Relaxed structures from a DFT study of AlHF2 adsorbed on Ir(111)

They can include metastable forms and reference structures, such as a clean host or a free molecule. Learned potentials proposed many of the starting structures, and made any amorphous part.

A slab (AlF2HIr96), relaxed in rev-vdW-DF2 with the first 64 atoms held:
100
Lattice="10.9144 0 0 -5.4572 9.4522 0 0 0 27.5" pbc="T T F"
Ir 1.364 0.788 6
Ir 4.093 0.788 6
Ir 6.822 0.788 6
Ir 9.55 0.788 6
Ir 0 3.151 6
Ir 2.729 3.151 6
Ir 5.457 3.151 6
Ir 8.186 3.151 6
Ir -1.364 5.514 6
Ir 1.364 5.514 6
Ir 4.093 5.514 6
Ir 6.822 5.514 6
Ir -2.729 7.877 6
Ir 0 7.877 6
Ir 2.729 7.877 6
Ir 5.457 7.877 6
Ir 0 0 8.228
Ir 2.729 0 8.228
Ir 5.457 0 8.228
Ir 8.186 0 8.228
Ir -1.364 2.363 8.228
Ir 1.364 2.363 8.228
Ir 4.093 2.363 8.228
Ir 6.822 2.363 8.228
Ir -2.729 4.726 8.228
Ir 0 4.726 8.228
Ir 2.729 4.726 8.228
Ir 5.457 4.726 8.228
Ir -4.093 7.089 8.228
Ir -1.364 7.089 8.228
Ir 1.364 7.089 8.228
Ir 4.093 7.089 8.228
Ir 0 1.575 10.456
Ir 2.729 1.575 10.456
Ir 5.457 1.575 10.456
Ir 8.186 1.575 10.456
Ir -1.364 3.938 10.456
Ir 1.364 3.938 10.456
Ir 4.093 3.938 10.456
Ir 6.822 3.938 10.456
Ir -2.729 6.301 10.456
Ir 0 6.301 10.456
Ir 2.729 6.301 10.456
Ir 5.457 6.301 10.456
Ir -4.093 8.665 10.456
Ir -1.364 8.665 10.456
Ir 1.364 8.665 10.456
Ir 4.093 8.665 10.456
Ir 1.364 0.788 12.684
Ir 4.093 0.788 12.684
Ir 6.822 0.788 12.684
Ir 9.55 0.788 12.684
Ir 0 3.151 12.684
Ir 2.729 3.151 12.684
Ir 5.457 3.151 12.684
Ir 8.186 3.151 12.684
Ir -1.364 5.514 12.684
Ir 1.364 5.514 12.684
Ir 4.093 5.514 12.684
Ir 6.822 5.514 12.684
Ir -2.729 7.877 12.684
Ir 0 7.877 12.684
Ir 2.729 7.877 12.684
Ir 5.457 7.877 12.684
Ir -1.357 2.362 14.897
Ir 1.371 2.365 14.9
Ir 4.098 2.366 14.896
Ir 6.825 2.36 14.893
Ir -2.722 4.726 14.9
Ir 0.009 4.726 14.899
Ir 2.739 4.726 14.89
Ir 5.46 4.731 14.909
Ir -1.357 7.086 14.9
Ir 1.37 7.09 14.889
Ir 4.091 7.083 14.931
Ir 6.812 7.081 14.924
Ir -2.725 9.449 14.893
Ir 0.007 9.447 14.899
Ir 2.739 9.444 14.912
Ir 5.451 9.44 14.925
Ir 0.023 1.586 17.079
Ir 2.745 1.569 17.079
Ir 5.471 1.569 17.079
Ir 8.195 1.585 17.075
Ir -1.347 3.932 17.081
Ir 1.38 3.937 17.083
Ir 4.1 3.915 17.074
Ir 6.845 3.917 17.075
Ir -2.693 6.295 17.08
Ir 0.022 6.293 17.081
Ir 2.721 6.284 17.137
Ir 5.507 6.274 17.116
Ir -4.054 8.671 17.076
Ir -1.351 8.66 17.08
Ir 1.358 8.66 17.076
Ir 4.106 8.697 17.116
F 5.326 6.223 19.39
F 3.97 8.555 19.393
Al 3.678 6.825 19.452
H 2.848 6.34 20.706

A slab (AlF2HIr96), relaxed in rev-vdW-DF2 with the first 64 atoms held:
100
Lattice="10.9144 0 0 -5.4572 9.4522 0 0 0 27.5" pbc="T T F"
Ir 1.364 0.788 6
Ir 4.093 0.788 6
Ir 6.822 0.788 6
Ir 9.55 0.788 6
Ir 0 3.151 6
Ir 2.729 3.151 6
Ir 5.457 3.151 6
Ir 8.186 3.151 6
Ir -1.364 5.514 6
Ir 1.364 5.514 6
Ir 4.093 5.514 6
Ir 6.822 5.514 6
Ir -2.729 7.877 6
Ir 0 7.877 6
Ir 2.729 7.877 6
Ir 5.457 7.877 6
Ir 0 0 8.228
Ir 2.729 0 8.228
Ir 5.457 0 8.228
Ir 8.186 0 8.228
Ir -1.364 2.363 8.228
Ir 1.364 2.363 8.228
Ir 4.093 2.363 8.228
Ir 6.822 2.363 8.228
Ir -2.729 4.726 8.228
Ir 0 4.726 8.228
Ir 2.729 4.726 8.228
Ir 5.457 4.726 8.228
Ir -4.093 7.089 8.228
Ir -1.364 7.089 8.228
Ir 1.364 7.089 8.228
Ir 4.093 7.089 8.228
Ir 0 1.575 10.456
Ir 2.729 1.575 10.456
Ir 5.457 1.575 10.456
Ir 8.186 1.575 10.456
Ir -1.364 3.938 10.456
Ir 1.364 3.938 10.456
Ir 4.093 3.938 10.456
Ir 6.822 3.938 10.456
Ir -2.729 6.301 10.456
Ir 0 6.301 10.456
Ir 2.729 6.301 10.456
Ir 5.457 6.301 10.456
Ir -4.093 8.665 10.456
Ir -1.364 8.665 10.456
Ir 1.364 8.665 10.456
Ir 4.093 8.665 10.456
Ir 1.364 0.788 12.684
Ir 4.093 0.788 12.684
Ir 6.822 0.788 12.684
Ir 9.55 0.788 12.684
Ir 0 3.151 12.684
Ir 2.729 3.151 12.684
Ir 5.457 3.151 12.684
Ir 8.186 3.151 12.684
Ir -1.364 5.514 12.684
Ir 1.364 5.514 12.684
Ir 4.093 5.514 12.684
Ir 6.822 5.514 12.684
Ir -2.729 7.877 12.684
Ir 0 7.877 12.684
Ir 2.729 7.877 12.684
Ir 5.457 7.877 12.684
Ir 0.001 0.002 14.901
Ir 5.464 0.005 14.898
Ir 8.188 0.011 14.905
Ir 1.365 2.362 14.895
Ir 4.102 2.365 14.896
Ir 6.831 2.377 14.915
Ir 9.547 2.363 14.889
Ir -0.002 4.724 14.889
Ir 2.733 4.721 14.909
Ir 5.472 4.721 14.912
Ir 8.188 4.711 14.929
Ir -4.083 7.072 14.914
Ir -1.369 7.074 14.912
Ir 1.362 7.084 14.897
Ir 4.097 7.084 14.902
Ir -2.726 9.45 14.896
Ir 8.203 1.549 17.084
Ir 0.01 1.57 17.082
Ir 2.736 1.566 17.076
Ir 5.453 1.55 17.075
Ir -1.309 3.916 17.119
Ir 1.37 3.93 17.08
Ir 4.074 3.931 17.077
Ir -2.724 6.338 17.103
Ir 0.024 6.298 17.076
Ir 2.731 6.299 17.081
Ir 5.442 6.317 17.078
Ir -4.087 8.671 17.078
Ir -1.352 8.665 17.079
Ir 1.374 8.656 17.079
Ir 4.1 8.66 17.08
Ir 6.783 3.919 17.229
H 6.388 3.857 18.801
Al 8.341 4.325 19.231
F -2.681 6.005 19.563
F 8.449 3.369 20.581

A slab (AlF2HIr96), relaxed in rev-vdW-DF2 with the first 64 atoms held:
100
Lattice="10.9144 0 0 -5.4572 9.4522 0 0 0 27.5" pbc="T T F"
Ir 1.364 0.788 6
Ir 4.093 0.788 6
Ir 6.822 0.788 6
Ir 9.55 0.788 6
Ir 0 3.151 6
Ir 2.729 3.151 6
Ir 5.457 3.151 6
Ir 8.186 3.151 6
Ir -1.364 5.514 6
Ir 1.364 5.514 6
Ir 4.093 5.514 6
Ir 6.822 5.514 6
Ir -2.729 7.877 6
Ir 0 7.877 6
Ir 2.729 7.877 6
Ir 5.457 7.877 6
Ir 0 0 8.228
Ir 2.729 0 8.228
Ir 5.457 0 8.228
Ir 8.186 0 8.228
Ir -1.364 2.363 8.228
Ir 1.364 2.363 8.228
Ir 4.093 2.363 8.228
Ir 6.822 2.363 8.228
Ir -2.729 4.726 8.228
Ir 0 4.726 8.228
Ir 2.729 4.726 8.228
Ir 5.457 4.726 8.228
Ir -4.093 7.089 8.228
Ir -1.364 7.089 8.228
Ir 1.364 7.089 8.228
Ir 4.093 7.089 8.228
Ir 0 1.575 10.456
Ir 2.729 1.575 10.456
Ir 5.457 1.575 10.456
Ir 8.186 1.575 10.456
Ir -1.364 3.938 10.456
Ir 1.364 3.938 10.456
Ir 4.093 3.938 10.456
Ir 6.822 3.938 10.456
Ir -2.729 6.301 10.456
Ir 0 6.301 10.456
Ir 2.729 6.301 10.456
Ir 5.457 6.301 10.456
Ir -4.093 8.665 10.456
Ir -1.364 8.665 10.456
Ir 1.364 8.665 10.456
Ir 4.093 8.665 10.456
Ir 1.364 0.788 12.684
Ir 4.093 0.788 12.684
Ir 6.822 0.788 12.684
Ir 9.55 0.788 12.684
Ir 0 3.151 12.684
Ir 2.729 3.151 12.684
Ir 5.457 3.151 12.684
Ir 8.186 3.151 12.684
Ir -1.364 5.514 12.684
Ir 1.364 5.514 12.684
Ir 4.093 5.514 12.684
Ir 6.822 5.514 12.684
Ir -2.729 7.877 12.684
Ir 0 7.877 12.684
Ir 2.729 7.877 12.684
Ir 5.457 7.877 12.684
Ir -1.362 2.36 14.907
Ir 1.37 2.365 14.897
Ir 4.102 2.356 14.901
Ir 6.829 2.355 14.894
Ir -2.72 4.726 14.896
Ir 0.013 4.729 14.892
Ir 2.73 4.736 14.911
Ir 5.463 4.725 14.899
Ir -4.084 7.087 14.899
Ir -1.355 7.094 14.89
Ir 1.361 7.094 14.928
Ir 4.082 7.087 14.913
Ir -2.714 9.446 14.907
Ir 0.015 9.44 14.914
Ir 2.723 9.438 14.914
Ir 5.457 9.449 14.899
Ir 0.018 1.571 17.08
Ir 2.739 1.573 17.081
Ir 5.462 1.592 17.076
Ir 8.212 1.593 17.076
Ir -1.349 3.938 17.081
Ir 1.375 3.919 17.075
Ir 4.112 3.925 17.077
Ir 6.838 3.936 17.078
Ir -2.715 6.292 17.079
Ir -0.021 6.27 17.116
Ir 2.784 6.272 17.106
Ir 5.485 6.297 17.08
Ir -4.078 8.66 17.081
Ir -1.373 8.662 17.083
Ir 4.137 8.666 17.076
Ir 1.384 8.707 17.228
H 1.538 9.077 18.8
Al 0.977 7.15 19.23
F 2.488 6.4 19.55
F 0.107 7.526 20.589

A slab (AlF2HIr96), relaxed in rev-vdW-DF2 with the first 64 atoms held:
100
Lattice="10.9144 0 0 -5.4572 9.4522 0 0 0 27.5" pbc="T T F"
Ir 1.364 0.788 6
Ir 4.093 0.788 6
Ir 6.822 0.788 6
Ir 9.55 0.788 6
Ir 0 3.151 6
Ir 2.729 3.151 6
Ir 5.457 3.151 6
Ir 8.186 3.151 6
Ir -1.364 5.514 6
Ir 1.364 5.514 6
Ir 4.093 5.514 6
Ir 6.822 5.514 6
Ir -2.729 7.877 6
Ir 0 7.877 6
Ir 2.729 7.877 6
Ir 5.457 7.877 6
Ir 0 0 8.228
Ir 2.729 0 8.228
Ir 5.457 0 8.228
Ir 8.186 0 8.228
Ir -1.364 2.363 8.228
Ir 1.364 2.363 8.228
Ir 4.093 2.363 8.228
Ir 6.822 2.363 8.228
Ir -2.729 4.726 8.228
Ir 0 4.726 8.228
Ir 2.729 4.726 8.228
Ir 5.457 4.726 8.228
Ir -4.093 7.089 8.228
Ir -1.364 7.089 8.228
Ir 1.364 7.089 8.228
Ir 4.093 7.089 8.228
Ir 0 1.575 10.456
Ir 2.729 1.575 10.456
Ir 5.457 1.575 10.456
Ir 8.186 1.575 10.456
Ir -1.364 3.938 10.456
Ir 1.364 3.938 10.456
Ir 4.093 3.938 10.456
Ir 6.822 3.938 10.456
Ir -2.729 6.301 10.456
Ir 0 6.301 10.456
Ir 2.729 6.301 10.456
Ir 5.457 6.301 10.456
Ir -4.093 8.665 10.456
Ir -1.364 8.665 10.456
Ir 1.364 8.665 10.456
Ir 4.093 8.665 10.456
Ir 1.364 0.788 12.684
Ir 4.093 0.788 12.684
Ir 6.822 0.788 12.684
Ir 9.55 0.788 12.684
Ir 0 3.151 12.684
Ir 2.729 3.151 12.684
Ir 5.457 3.151 12.684
Ir 8.186 3.151 12.684
Ir -1.364 5.514 12.684
Ir 1.364 5.514 12.684
Ir 4.093 5.514 12.684
Ir 6.822 5.514 12.684
Ir -2.729 7.877 12.684
Ir 0 7.877 12.684
Ir 2.729 7.877 12.684
Ir 5.457 7.877 12.684
Ir -1.362 2.361 14.896
Ir 1.371 2.368 14.898
Ir 4.095 2.374 14.904
Ir 6.823 2.365 14.901
Ir -2.728 4.725 14.895
Ir 0.009 4.728 14.896
Ir 2.738 4.739 14.915
Ir 5.454 4.726 14.889
Ir -1.359 7.085 14.909
Ir 1.379 7.084 14.911
Ir 4.094 7.074 14.93
Ir 6.819 7.087 14.889
Ir -2.731 9.448 14.897
Ir 0.004 9.448 14.901
Ir 2.739 9.436 14.914
Ir 5.452 9.437 14.912
Ir 0.012 1.576 17.079
Ir 2.738 1.567 17.079
Ir 5.465 1.571 17.08
Ir 8.191 1.582 17.078
Ir -1.357 3.929 17.076
Ir 1.36 3.914 17.075
Ir 4.111 3.912 17.083
Ir 6.832 3.934 17.082
Ir -2.723 6.293 17.08
Ir -0.019 6.294 17.077
Ir 5.512 6.279 17.12
Ir -4.069 8.661 17.076
Ir -1.362 8.663 17.081
Ir 1.349 8.68 17.078
Ir 4.097 8.701 17.103
Ir 2.69 6.282 17.228
H 2.285 6.216 18.797
Al 4.239 6.686 19.232
F 4.138 8.367 19.563
F 4.344 5.728 20.581
